Relaxed structures: Sc3Zn on amorphous ZrO2

The learned potential PET-MAD made the oxide and the electrode by melting and quenching. DFT then relaxed the atoms toward forces of 0.1 eV/Å.

A periodic stack of oxide and electrode (O84Sc41Zn13Zr42), relaxed in r2SCAN:
180
Lattice="10.5 0 0 0 10.5 0 0 0 25.211" pbc="T T T"
Zr 3.4 2.793 0.045
Zr 1.034 5.999 0.107
O 7.999 7.815 0.637
Zr 9.379 9.393 0.566
Zr 6.779 1.197 0.842
Zr 10.079 2.465 0.851
O 0.264 7.761 0.926
O 5.266 2.88 1.013
O 0.352 4.355 1.105
O 3.346 0.717 1.317
O 8.018 2.934 1.342
O 4.996 8.34 1.28
O 0.18 0.408 1.463
Zr 6.674 4.534 1.627
O 7.7 10.047 1.714
O 4.825 5.767 1.799
O 2.732 3.169 1.949
O 2.023 6.069 2.004
O 2.518 8.848 2.126
Zr 6.892 8.228 2.318
O 7.495 6.134 2.603
Zr 1.854 0.182 2.668
O 5.877 1.033 2.716
Zr 3.891 7.356 2.918
Zr 0.809 7.591 2.939
O 0.127 2.651 3.063
Zr 1.437 4.311 3.105
Zr 4.313 2.509 3.158
O 9.297 8.096 3.262
O 5.952 3.842 3.43
O 0.01 5.759 3.71
O 8.822 0.625 4.086
O 2.959 1.156 4.066
O 0.819 9.45 4.051
O 3.214 4.105 4.25
Zr 8.608 6.316 4.292
O 2.325 7.113 4.296
O 7.289 8.923 4.367
Zr 6.797 0.616 4.465
O 5.264 1.993 5.024
Zr 9.699 2.369 4.964
Zr 9.484 9.43 4.994
O 8.713 4.333 5.053
Zr 6.6 3.965 5.304
O 6.794 6.036 5.391
Zr 5.692 7.907 5.498
O 0.879 3.637 5.591
O 7.703 2.155 5.765
Zr 3.932 0.457 5.925
O 9.464 7.296 5.914
O 5.83 10.14 6.011
O 10.48 0.901 6.157
O 4.267 6.13 6.24
Zr 2.781 7.839 6.165
Zr 2.843 4.586 6.258
Sc 10.22 5.083 6.599
O 2.36 9.836 6.637
O 3.212 2.435 6.709
O 1.555 6.11 6.862
O 8.55 9.675 6.874
Sc 1.299 2.179 7.204
O 5.904 3.752 7.227
Sc 7.771 2.868 7.825
Sc 8.787 7.776 7.805
Sc 6.702 10.186 7.868
Sc 5.429 5.662 7.955
Sc 9.711 0.398 8.151
Sc 4.518 2.523 8.317
Zn 4.719 8.334 8.394
Sc 2.292 9.641 8.671
Sc 1.225 6.589 8.92
Zn 8.257 5.454 9.025
Sc 10.149 3.641 9.725
Sc 2.937 4.42 10.079
Sc 6.806 7.778 10.201
Sc 7.617 1.347 10.33
Sc 1.856 1.456 10.441
Sc 4.852 0.02 10.492
Sc 10.281 9.046 10.671
Sc 3.972 7.304 10.909
Sc 6.575 4.52 11.143
Zn 4.585 2.641 11.285
Sc 9.168 6.288 11.648
Zn 2.391 9.512 11.687
Sc 9.957 1.46 12.207
Sc 7.937 9.365 12.393
Sc 1.19 3.869 12.475
Sc 1.481 6.892 12.507
Sc 6.497 1.602 13.229
Sc 4.008 4.892 13.348
Sc 3.139 1.492 13.382
Sc 4.839 9.275 13.433
Sc 8.711 4.034 13.701
Sc 0.61 9.686 13.918
Sc 6.586 6.675 14.009
Zn 9.555 7.335 14.256
Zn 3.104 7.548 14.53
Zn 8.9 1.39 14.727
Zn 0.814 2.13 14.811
Sc 7.726 9.468 15.228
Sc 1.108 5.197 15.299
Zn 4.988 0.886 15.403
Zn 3.139 3.26 15.484
Sc 6.03 3.672 15.53
Zn 2.758 10.306 15.831
Sc 8.621 5.794 16.308
Zn 9.671 3.311 16.463
Zn 10.127 0.046 16.56
Sc 4.228 6.104 16.557
Sc 1.282 7.998 16.617
Sc 7.523 1.467 17.145
Sc 5.446 9.158 17.329
O 6.151 3.001 17.409
Sc 1.516 1.796 17.648
Sc 8.773 8.495 18.044
O 8.521 6.395 18.266
O 4.647 5.268 18.427
O 0.39 7.757 18.508
O 5.367 0.275 18.643
Zr 0.294 5.584 18.612
Zr 6.51 6.485 18.817
O 3.393 2.325 18.908
O 6.846 8.535 18.887
O 0.498 3.251 19.031
Zr 5.196 3.353 19.127
O 7.865 1.69 19.177
Zr 0.756 9.483 19.534
O 1.518 0.835 19.591
Zr 8.787 3.554 19.554
Zr 3.449 6.696 19.608
Zr 3.635 0.257 19.788
O 2.829 8.888 19.786
O 1.948 5.301 19.907
O 9.083 9.531 19.874
Zr 7.024 10.489 19.895
O 6.848 4.443 19.963
Zr 2.069 3.186 20.267
O 5.339 6.943 20.403
O 9.788 5.206 20.523
O 5.598 2.189 20.891
O 4.035 4.309 20.865
O 5.29 9.982 21.157
O 9.041 2.961 21.496
O 0.597 8.677 21.508
O 3.065 1.248 21.577
O 3.257 7.048 21.76
O 7.685 0.225 21.901
Zr 9.125 9.248 21.987
Zr 6.045 4.091 22.144
O 7.511 7.926 22.096
Zr 5.307 8.035 22.135
O 1.455 3.453 22.232
O 10.24 0.559 22.545
Zr 9.832 4.692 22.548
Zr 3.035 4.982 22.598
O 7.762 5.139 22.642
Zr 5.008 1.131 22.695
Zr 2.008 8.17 22.948
O 4.989 5.689 22.992
Zr 8.59 1.75 23.051
O 1.283 6.095 23.136
O 3.855 9.234 23.062
Zr 1.572 1.194 23.156
O 4.295 3.218 23.239
O 6.661 2.428 23.296
O 9.31 8.659 23.895
O 9.633 3.19 24.043
Zr 7.845 6.904 24.003
O 3.473 1.068 24.078
O 5.843 7.79 24.067
O 1.645 9.837 24.13
O 9.631 5.918 24.266
O 5.657 0.228 24.682
O 3.005 4.869 24.764
O 2.901 7.527 24.793
O 1.382 2.229 24.869
O 8.678 0.867 24.989
O 6.621 5.5 25.102
Zr 4.695 6.407 25.096
Zr 3.715 9.675 25.202

A periodic stack of oxide and electrode (O84Sc41Zn13Zr42), relaxed in r2SCAN:
180
Lattice="10.5 0 0 0 10.5 0 0 0 24.8019" pbc="T T T"
O 5.472 7.067 0.048
Zr 7.045 0.731 0.239
Zr 3.892 10.329 0.222
Zr 1.997 3.24 0.385
Zr 9.119 3.057 0.803
Zr 6.729 5.729 0.829
O 2.809 1.374 0.933
O 0.355 4.436 1.147
O 2.901 6.324 1.078
Zr 8.911 8.447 1.288
Zr 1.755 8.077 1.424
O 5.296 0.662 1.644
O 0.092 1.969 1.551
O 10.388 6.851 1.596
O 7.382 2.368 1.667
O 8.331 4.741 1.916
O 0.206 9.364 2.028
O 8.145 10.295 1.988
O 3.213 9.479 2.186
O 3.086 3.514 2.265
O 5.616 4.827 2.331
O 7.529 7.42 2.352
Zr 3.741 1.651 2.782
Zr 3.491 5.458 2.947
Zr 10.483 0.61 2.989
Zr 10.154 5.302 3.013
Zr 7.023 3.805 3.389
O 2.217 7.439 3.418
Zr 7.053 0.431 3.565
O 1.822 1.226 3.578
O 5.8 9.318 3.748
O 8.793 1.61 3.758
O 5.757 2.189 3.824
O 4.712 6.895 3.804
O 1.456 5.114 3.951
Zr 3.834 8.794 4.037
O 9.052 4.071 4.332
O 9.843 6.766 4.399
Zr 6.97 7.723 4.366
O 8.228 9.357 4.516
O 3.95 0.496 4.656
O 3.878 4.365 4.691
O 6.985 5.58 4.668
O 0.007 0.17 5.087
Zr 1.244 7.014 5.279
O 2.397 8.969 5.554
Zr 2.014 0.7 5.704
Zr 9.242 1.993 5.717
O 7.186 1.049 5.812
Zr 2.116 4.04 5.78
Zr 5.096 5.6 5.936
Zr 5.193 1.744 5.988
O 0.712 2.533 5.967
Zr 8.743 5.489 6.009
O 5.601 7.64 5.992
O 5.924 3.64 6.25
O 2.861 6.188 6.289
O 8.208 7.478 6.343
Zr 9.335 9.31 6.312
O 3.188 2.325 6.484
O 0.356 5.319 6.526
O 0.38 8.003 6.949
O 8.733 3.543 6.958
O 9.295 0.714 7.368
Sc 6.626 7.687 7.736
Sc 2.197 8.916 7.725
Sc 7.321 0.556 8.016
Sc 6.984 3.975 7.983
Sc 10.489 3.942 8.201
Sc 2.659 5.697 8.289
Zn 4.646 10.399 8.281
Sc 3.076 2.561 8.526
Sc 10.027 7.048 8.653
Sc 10.486 0.491 9.104
Zn 5.17 5.484 9.236
Zn 8.369 9.037 9.648
Zn 8.605 2.387 10.053
Sc 3.998 7.871 10.314
Zn 6.871 7.128 10.443
Zn 1.125 8.725 10.422
Zn 6.048 9.773 10.41
Sc 3.001 0.266 10.479
Sc 5.849 2.276 10.502
Zn 3.261 4.337 10.653
Sc 8.506 4.973 10.739
Sc 1.232 6.059 11.028
Sc 0.81 2.753 11.176
Sc 8.384 0.365 11.886
Sc 9.337 7.686 11.948
Sc 5.376 5.32 12.069
Zn 3.604 2.445 12.177
Zn 7.552 3.009 12.665
Sc 4.858 0.18 12.927
Sc 6.435 8.198 12.923
Sc 0.984 10.114 12.875
Zn 10.276 4.887 12.962
Sc 3.15 7.836 13.421
Sc 2.386 4.475 13.645
Sc 10.046 2.3 14.093
Sc 8 5.51 14.169
Sc 5.306 3.168 14.431
Sc 2.619 1.401 14.741
Sc 0.302 7.303 14.686
Sc 7.359 0.982 14.801
Sc 5.247 6.188 15.38
Sc 8.284 8.694 15.525
Sc 5.231 9.218 15.595
Zn 0.019 10.448 15.615
Zn 2.551 6.312 15.846
Sc 0.099 4.532 16.039
Sc 2.374 9.238 16.55
Sc 2.904 3.728 16.786
Sc 7.641 3.5 16.89
Sc 5.072 1.28 17.18
Sc 8.148 6.415 17.489
O 4.422 9.624 17.561
Sc 8.371 0.603 17.695
O 0.874 3.444 17.709
O 8.354 8.671 17.658
Sc 0.918 1.414 18.013
Sc 5.389 5.067 18.334
Zr 10.325 8.646 18.307
O 8.662 2.613 18.535
O 5.817 2.801 18.459
Zr 2.559 6.4 18.529
Zr 6.225 8.868 18.542
O 1.948 8.376 18.583
O 3.482 4.256 18.673
O 9.666 6.516 18.912
O 9.998 0.108 18.975
Zr 10.149 4.4 19.106
O 4.442 6.808 19.114
O 7.289 0.014 19.311
O 7.034 7.178 19.503
Zr 3.262 10.075 19.491
O 2.085 1.434 19.726
Zr 4.046 2.543 19.812
O 1.351 5.48 19.898
Zr 7.222 3.215 19.998
O 4.997 9.187 20.294
O 5.863 4.765 20.38
O 8.715 4.584 20.663
Zr 8.719 6.63 20.823
O 9.731 8.545 20.775
Zr 8.731 10.451 20.848
Zr 5.344 6.786 20.975
O 5.631 2.185 21.158
O 0.575 3.349 21.221
O 2.009 9.682 21.225
O 8.322 1.922 21.259
O 3.169 3.096 21.68
Zr 1.97 1.236 21.845
Zr 1.995 4.84 21.754
Zr 5.25 0.235 21.923
O 10.388 0.541 22.011
O 7.187 9.721 21.976
O 7.137 6.818 22.065
O 2.262 7.043 22.127
O 4.176 5.446 22.277
O 10.169 6.476 22.296
Zr 0.814 8.365 22.251
Zr 9.751 2.563 22.561
O 4.854 7.96 22.582
Zr 5.116 3.493 23.044
O 3.514 0.541 23.09
Zr 6.79 8.199 23.534
O 5.906 1.725 23.641
O 1.12 2.285 23.604
O 1.631 5.139 23.749
O 9.364 4.168 23.827
Zr 3.613 6.759 23.838
O 6.469 4.505 24.113
O 8.67 1.679 24.201
O 5.654 9.826 24.174
O 0.413 8.044 24.285
O 3.757 3.717 24.39
Zr 10.285 5.956 24.36
O 2.888 8.608 24.535
O 8.125 9.431 24.495
O 8.263 6.868 24.654

A periodic stack of oxide and electrode (O84Sc41Zn13Zr42), relaxed in r2SCAN:
180
Lattice="10.5 0 0 0 10.5 0 0 0 24.7624" pbc="T T T"
O 2.724 1.915 0.085
Zr 3.852 3.955 0.211
Zr 7.339 9.284 0.178
Zr 7.26 1.946 0.325
O 9.073 3.204 0.445
O 1.576 8.011 0.395
O 5.623 5.094 0.513
O 9.532 8.848 0.842
O 0.685 0.605 0.97
O 5.752 0.065 1.223
O 8.298 0.426 1.186
O 2.795 5.499 1.167
O 0.096 5.847 1.484
O 3.166 10.139 1.591
O 1.108 3.132 1.72
O 7.968 5.568 1.676
O 4.508 7.879 2.012
O 6.952 2.98 2.06
Zr 6.025 6.501 2.061
Zr 9.278 7.213 2.091
O 7.221 8.21 2.059
O 3.91 3.166 2.163
Zr 2.487 8.141 2.189
Zr 2.388 1.541 2.288
Zr 9.843 0.018 2.472
Zr 8.907 3.818 2.574
Zr 1.987 4.75 2.97
O 0.223 8.629 3.001
Zr 5.097 9.713 3.095
O 9.487 1.962 3.196
Zr 5.477 2.409 3.352
O 1.859 6.768 3.477
O 1.16 0.581 3.653
O 3.968 0.924 3.689
O 6.498 0.709 3.758
O 0.075 4.34 3.842
O 6.028 6.189 3.946
O 2.22 2.866 4.113
O 9.106 6.776 4.121
O 3.323 8.947 4.124
O 7.961 4.13 4.324
O 9.207 10.101 4.445
O 3.205 5.176 4.666
O 6.148 8.886 4.677
Zr 0.358 2.296 4.763
O 5.295 3.337 5.016
Zr 10.202 8.325 5.014
Zr 2.812 7.087 5.429
Zr 7.429 10.317 5.429
Zr 2.618 0.194 5.458
Zr 9.667 5.089 5.558
Zr 6.701 7.136 5.66
O 0.625 6.523 5.955
O 1.41 8.952 5.956
O 9.318 3.051 6.105
Zr 7.01 3.564 6.183
Zr 3.425 3.77 6.152
O 8.471 8.389 6.202
O 0.847 1.119 6.321
O 6.962 1.555 6.394
O 1.194 3.841 6.447
O 4.753 7.185 6.351
O 3.442 1.711 6.595
O 7.867 5.558 6.558
O 5.251 4.409 7.302
Sc 4.927 8.972 7.476
Sc 0.027 2.479 7.735
Sc 1.274 5.49 7.754
Sc 1.712 8.803 8.005
Sc 4.225 6.126 8.163
Sc 8.408 8.925 8.191
Sc 6.903 1.03 8.331
Sc 3.382 1.094 8.531
Sc 8.284 5.792 8.592
Sc 5.578 3.664 9.2
Zn 8.227 3.217 9.332
Zn 6.381 7.55 9.46
Zn 0.018 7.24 9.607
Zn 2.714 3.896 9.686
Zn 3.767 8.949 9.999
Zn 1.317 1.921 10.395
Sc 10.373 4.387 10.627
Sc 9.194 0.956 10.693
Sc 6.142 10.078 10.863
Sc 2.3 6.644 11.044
Sc 1.328 9.615 11.028
Sc 8.673 8.329 11.184
Zn 6.883 2.388 11.392
Sc 3.964 1.942 11.518
Zn 4.393 4.854 11.462
Zn 5.136 7.415 11.574
Sc 7.273 5.317 11.667
Sc 0.878 1.152 13.133
Sc 2.061 4.181 13.094
Sc 10.002 6.322 13.193
Sc 4.006 9.721 13.151
Zn 1.65 8.139 13.468
Sc 7.131 0.747 13.718
Sc 9.12 3.237 13.704
Sc 5.575 3.531 13.72
Sc 6.845 8.137 13.787
Sc 9.676 9.321 13.938
Sc 4.259 6.461 14.046
Zn 3.27 1.844 14.319
Sc 7.677 5.615 15.231
Zn 1.138 2.802 15.312
Sc 1.602 6.31 15.579
Zn 4.606 8.719 15.642
Sc 1.885 9.758 15.79
Sc 3.762 4.098 16.149
Sc 4.962 0.993 16.153
Sc 9.476 0.999 16.223
Sc 6.977 3.032 16.526
Sc 9.462 7.765 16.663
Sc 6.998 9.386 16.693
Sc 10.096 4.298 16.883
Sc 5.596 6.542 17.379
O 0.997 5.849 17.532
Sc 2.236 1.732 17.656
O 2.132 9.837 17.839
O 3.022 3.669 18.102
O 4.29 1.135 18.209
Zr 4.106 9.434 18.402
O 6.829 2.686 18.559
O 4.143 7.4 18.619
O 10.062 8.097 18.625
Zr 2.896 5.768 18.705
O 6.374 9.529 18.755
O 9.581 4.271 18.957
Zr 0.219 10.046 18.968
Sc 7.583 0.842 19.141
Zr 4.774 3.077 19.075
Zr 7.559 4.626 19.115
Zr 0.001 6.192 19.393
O 6.537 6.461 19.439
Zr 7.953 8.138 19.386
O 1.562 1.321 19.566
Zr 0.139 2.777 19.974
O 1.776 7.194 19.967
O 1.247 4.593 20.242
O 8.861 9.943 20.258
O 3.871 5.12 20.411
O 3.767 9.799 20.538
O 6.119 3.936 20.677
O 9.024 6.64 20.688
O 8.976 2.104 20.788
O 3.783 2.501 20.888
O 1.101 9.728 20.922
O 6.554 0.859 21.085
Zr 5.566 6.088 21.201
Zr 2.479 0.768 21.434
O 6.975 8.275 21.432
Zr 2.245 8.055 21.678
Zr 2.542 4.208 21.84
O 4.339 7.641 21.763
Zr 5.406 9.504 21.84
O 1.326 2.478 21.942
Zr 8.543 0.543 22.015
Zr 5.587 2.507 22.272
O 7.06 5.795 22.504
O 4.356 0.79 22.584
O 2.253 6.151 22.605
Zr 8.684 7.312 22.588
O 4.337 4.11 22.944
O 0.376 7.788 22.906
O 8.868 9.278 23.191
O 2.288 9.911 23.213
O 10.153 0.975 23.378
O 7.204 3.255 23.383
O 7.133 0.549 23.553
O 9.561 5.678 23.666
O 5.362 9.182 23.843
O 1.699 4.136 23.942
Zr 0.347 9.568 24.085
Zr 7.644 5.039 24.317
Zr 1.018 6.15 24.322
O 7.586 7.297 24.41
Zr 4.187 0.28 24.605
O 5.214 2.197 24.55
Zr 0.608 2.449 24.556

A periodic stack of oxide and electrode (O84Sc41Zn13Zr42), relaxed in r2SCAN:
180
Lattice="10.5 0 0 0 10.5 0 0 0 25.1549" pbc="T T T"
Zr 7.363 8.822 0.039
O 6.073 4.086 0.118
Zr 7.806 5.427 0.164
O 8.083 0.257 0.287
O 8.732 3.225 0.329
Zr 7.022 2.122 0.355
Zr 4.358 5.758 0.406
O 8.592 7.37 1.048
O 4.002 7.803 1.029
O 0.124 1.582 1.084
O 0.678 4.103 1.357
O 10.42 9.448 1.443
O 2.817 10.377 1.524
O 5.418 1.625 1.683
O 3.549 4.341 1.749
O 0.699 6.938 1.793
O 6.305 9.121 1.827
O 5.803 6.168 2.048
O 8.267 4.748 2.178
Zr 9.565 3.041 2.364
Zr 1.163 0.361 2.509
O 7.848 1.883 2.538
Zr 1.639 5.345 2.686
Zr 4.196 2.752 2.867
Zr 4.87 7.789 2.881
Zr 6.632 0.266 2.972
Zr 9.824 8.044 2.962
O 2.516 1.76 3.491
Zr 6.973 5.362 3.546
O 3.293 6.697 3.548
O 10.398 1.614 3.76
O 0.103 4.23 3.804
O 8.259 9.677 3.838
O 5.526 3.92 3.914
O 8.3 6.925 3.915
O 0.66 9.466 3.979
O 0.588 6.693 4.211
O 2.729 4.237 4.254
O 5.511 9.276 4.252
O 5.452 1.328 4.37
O 5.74 6.683 4.746
Zr 1.297 2.84 4.968
Zr 9.698 0.021 5.319
O 7.867 4.441 5.266
Zr 4.006 5.458 5.274
Zr 7.282 8.3 5.313
Zr 9.685 5.747 5.458
Zr 6.671 2.749 5.585
Zr 1.433 8.082 5.591
O 2.752 9.688 5.915
Zr 4.592 10.435 5.893
O 8.319 1.623 6.018
O 0.557 1.4 6.248
O 2.702 6.496 6.321
O 0.391 4.194 6.372
O 5.304 4.256 6.482
O 8.092 6.851 6.561
O 8.28 9.578 6.591
O 5.657 1.411 6.928
O 5.754 9.074 6.89
Sc 6.968 5.296 7.333
Sc 9.631 2.693 7.366
Sc 1.624 0.16 7.494
Sc 9.55 8.121 7.548
Sc 1.46 5.587 7.749
Sc 4.486 2.858 7.826
Sc 7.296 0.394 7.852
Sc 5.223 8.231 8.693
Zn 9.402 5.142 8.996
Zn 2.21 8.324 9.097
Sc 1.775 2.629 9.594
Sc 7.411 3.355 9.566
Zn 4.762 5.377 9.644
Zn 8.102 9.058 9.904
Sc 9.817 0.805 10.099
Sc 3.801 0.143 10.259
Sc 7.305 6.338 10.445
Zn 4.603 2.866 10.537
Sc 10.479 7.198 10.461
Sc 2.48 4.873 11.333
Zn 1.376 9.508 11.314
Sc 6.947 1.322 11.461
Sc 3.654 7.535 11.505
Sc 9.809 4.02 11.619
Sc 6.23 8.876 11.801
Zn 1.344 1.52 12.045
Sc 5.486 4.62 12.46
Sc 9.148 9.397 12.573
Zn 8.712 6.677 12.764
Sc 4.072 1.666 13.099
Sc 1.092 7.079 13.288
Sc 9.603 1.64 13.887
Zn 4.26 8.635 14.015
Sc 1.821 10.056 14.032
Sc 1.703 3.336 14.093
Sc 6.438 0.168 14.282
Sc 6.493 6.942 14.312
Sc 3.604 5.835 14.607
Sc 9.812 5.053 14.777
Sc 7.1 3.493 14.875
Sc 8.895 8.143 15.33
Zn 4.33 3.296 15.542
Zn 4.086 10.493 15.712
Zn 8.406 0.342 16.01
Zn 0.908 7.125 16.031
Sc 2.352 1.713 16.848
Sc 3.326 8.028 16.79
Sc 0.331 9.854 16.763
Sc 6.231 8.884 16.97
Sc 9.651 2.688 17.118
Sc 2.021 4.771 17.152
Sc 5.847 5.581 17.16
Sc 6.025 1.556 17.326
Sc 9.346 5.997 17.675
O 1.01 2.837 18.181
O 7.867 2.048 18.321
O 5.501 7.453 18.373
O 6.224 10.267 18.619
O 3.233 1.361 18.702
O 7.647 5.755 18.763
O 3.04 8.131 18.804
O 0.103 9.63 18.757
Zr 8.381 0.084 18.851
O 5.263 4.704 19.07
O 2.608 4.75 19.216
Zr 7.264 3.75 19.251
O 0.146 6.164 19.26
Zr 1.086 0.912 19.452
Zr 1.063 7.986 19.501
Zr 3.965 6.349 19.567
Zr 4.288 10.212 19.6
Zr 4.084 3.063 19.739
Zr 7.1 7.326 19.806
Zr 0.558 4.134 19.871
O 8.28 8.898 20.033
O 9.678 1.26 20.171
O 2.277 9.927 20.455
O 9.004 3.988 20.676
O 1.748 2.454 20.817
O 4.41 1.263 21.006
O 5.571 6.533 21.009
O 2.629 7.083 21.104
O 6.611 3.159 21.177
O 5.038 9.183 21.309
O 7.347 0.406 21.353
O 0.21 8.741 21.351
O 8.313 6.974 21.627
O 3.892 3.909 21.654
O 0.797 5.016 21.718
Zr 8.512 2.081 21.811
Zr 8.781 9.211 21.994
Zr 9.307 5.331 22.317
Zr 2.09 8.83 22.294
Zr 5.606 0.37 22.589
Zr 2.734 2.058 22.624
Zr 5.492 7.495 22.769
O 9.437 0.456 22.883
Zr 5.7 3.784 22.893
Zr 2.432 5.64 22.898
O 9.676 3.26 23.03
O 6.958 8.965 23.066
O 3.213 10.494 23.07
O 1.021 7.091 23.151
O 7.468 4.935 23.27
O 3.661 7.943 23.448
O 7.032 1.977 23.467
O 4.59 2.155 23.512
O 4.575 5.535 23.479
O 2.094 3.753 23.691
O 1.135 1.451 23.921
O 9.315 8.679 24.111
O 9.731 5.617 24.425
O 1.395 9.217 24.411
Zr 0.368 3.214 24.648
O 5.384 10.058 24.561
Zr 10.23 0.066 24.724
O 6.358 6.982 24.693
O 2.42 6.013 25.009
Zr 0.265 7.396 25.005
Zr 3.511 9.498 25.035

A periodic stack of oxide and electrode (O84Sc41Zn13Zr42), relaxed in r2SCAN:
180
Lattice="10.5 0 0 0 10.5 0 0 0 24.3357" pbc="T T T"
Zr 5.027 0.629 0.03
Zr 1.999 2.57 0.049
Zr 2.273 7.863 0.145
Zr 10 0.108 0.407
Zr 7.488 3.115 0.41
O 3.952 9.037 0.437
Zr 9.979 5.564 0.497
O 3.353 4.08 0.637
O 1.325 9.588 0.952
O 3.374 1.335 1.081
O 6.223 9.71 1.107
O 0.878 4.019 1.201
O 6.543 7.102 1.215
O 3.699 6.586 1.306
O 1.112 6.646 1.411
O 0.755 1.51 1.52
O 6.003 4.324 1.468
O 8.714 1.535 1.574
O 6.075 1.68 1.603
O 8.82 9.245 1.587
O 8.709 4.173 1.965
O 9.148 6.627 2.068
Zr 4.956 8.169 2.093
Zr 2.333 5.16 2.206
Zr 7.42 0.171 2.529
Zr 2.281 0.273 2.454
Zr 7.306 5.761 2.602
Zr 10.202 2.892 2.813
O 3.307 9.069 3.053
Zr 5.442 2.912 3.177
O 3.636 3.979 3.439
Zr 9.519 8.181 3.384
O 5.264 6.635 3.627
O 6.071 9.269 3.587
O 0.808 9.525 3.587
O 0.689 4.418 3.709
O 4.03 1.275 3.765
O 1.496 1.604 3.891
O 6.781 4.281 3.959
O 6.706 1.379 4.092
O 2.456 6.322 4.052
O 8.78 10.031 4.147
O 7.901 7.121 4.189
O 9.507 2.14 4.682
Zr 2.277 8.296 4.682
O 0.19 7.522 5.05
Zr 5.189 0.102 5.057
Zr 0.211 0.408 5.114
Zr 4.041 5.311 5.071
Zr 2.897 2.376 5.318
Zr 6.251 7.75 5.274
O 4.907 3.274 5.531
Zr 0.749 5.56 5.496
O 4.227 8.711 5.552
Zr 7.885 0.795 5.849
O 2.413 4.28 5.973
Zr 7.266 4.509 5.993
O 9.314 4.924 6.03
O 5.658 5.9 6.106
O 1.704 9.714 6.065
O 6.83 9.486 6.157
O 1.135 1.892 6.487
O 3.869 0.888 6.56
O 7.577 2.655 6.599
Sc 9.84 2.999 6.875
O 9.653 10.332 6.863
Sc 0.325 8.515 7.236
Sc 5.461 2.214 7.38
Sc 3.422 9.427 7.397
Zn 2.539 6.932 7.658
Sc 8.977 5.993 7.938
Sc 2.5 4.327 8.094
Sc 5.654 6.211 8.137
Sc 7.09 9.088 8.177
Sc 2.058 1.507 8.35
Zn 7.547 3.889 8.893
Sc 9.694 0.238 8.959
Zn 0.776 6.249 9.341
Zn 4.825 8.748 9.688
Sc 10.253 3.509 9.964
Sc 1.63 9.02 10.144
Sc 5.125 3.679 10.167
Sc 7.1 1.278 10.254
Sc 3.39 6.426 10.336
Sc 9.014 7.83 10.354
Zn 6.542 6.635 10.587
Sc 3.962 0.625 10.914
Zn 1.033 1.171 11.089
Sc 2.483 3.569 11.369
Sc 7.977 4.589 11.77
Sc 6.426 9.053 11.885
Sc 0.623 6.203 12.134
Zn 3.646 8.618 12.126
Sc 9.701 9.989 12.347
Sc 5.052 5.693 12.781
Sc 4.93 2.489 13.273
Sc 7.57 1.297 13.413
Sc 10.284 2.861 13.374
Sc 8.311 7.309 13.547
Sc 2.024 0.292 13.702
Sc 2.893 7.333 14.305
Sc 2.227 4.229 14.417
Zn 0.255 8.443 14.601
Sc 4.979 9.797 14.558
Zn 10.08 5.486 14.658
Sc 7.557 4.299 14.837
Zn 5.928 7.166 15.008
Zn 7.517 9.363 15.45
Sc 9.694 0.475 15.691
Sc 4.771 4.542 15.764
Zn 3.716 1.779 15.911
Zn 1.333 2.074 15.963
Sc 6.462 1.64 16.32
Sc 0.969 6.595 16.716
Sc 2.589 9.664 16.691
Sc 8.237 6.953 16.937
Sc 9.809 3.635 16.952
Sc 4.446 7.187 17.421
O 2.433 7.577 17.732
O 4.502 5.073 17.825
Zr 2.731 3.918 18.033
O 0.908 4.945 18.005
O 4.332 9.262 18.015
O 8.464 5.145 18.079
O 10.035 7.289 18.081
O 6.308 0.864 18.228
O 6.443 7.126 18.241
O 1.249 9.896 18.233
Zr 6.596 9.226 18.339
Zr 6.472 4.88 18.539
Zr 0.876 1.476 18.632
Sc 9.765 9.28 18.704
Zr 8.189 1.634 19.017
O 9.821 2.947 18.994
Zr 4.441 0.571 19.218
O 2.984 2.096 19.199
Zr 9.989 5.458 19.45
O 6.813 3.161 19.505
Zr 2.146 8.419 19.593
O 8.109 10.036 19.656
O 2.857 4.434 20.154
O 3.647 7.318 20.435
O 5.676 9.496 20.381
O 1.045 6.865 20.484
O 2.977 10.118 20.466
O 6.109 5.391 20.592
O 8.919 6.799 20.592
O 0.362 9.261 20.604
O 1.039 1.744 20.868
O 5.025 1.778 20.859
O 0.307 4.611 21.072
O 8.223 1.696 21.279
Zr 3.173 2.67 21.264
O 8.34 4.299 21.368
Zr 6.415 3.296 21.591
Zr 7.263 10.365 21.645
Zr 2.19 5.585 21.66
Zr 9.927 3.03 21.929
Zr 7.422 6.146 21.864
Zr 1.414 0.044 22.038
Zr 10.135 7.764 21.974
Zr 4.435 8.337 21.957
O 7.972 8.505 22.027
O 4.441 3.993 22.369
O 2.516 8.818 22.58
O 1.83 3.695 22.685
O 3.01 1.256 22.892
O 5.681 9.82 22.892
O 5.912 7.191 22.96
O 3.456 6.518 23.055
O 0.022 9.359 23.141
O 0.8 6.52 23.179
O 0.319 1.447 23.309
O 6.734 4.664 23.348
O 6.234 1.989 23.356
O 8.758 6.817 23.602
O 8.171 10.409 23.644
O 9.355 3.768 23.788
Zr 4.815 5.225 24.055
Zr 7.393 8.478 24.1
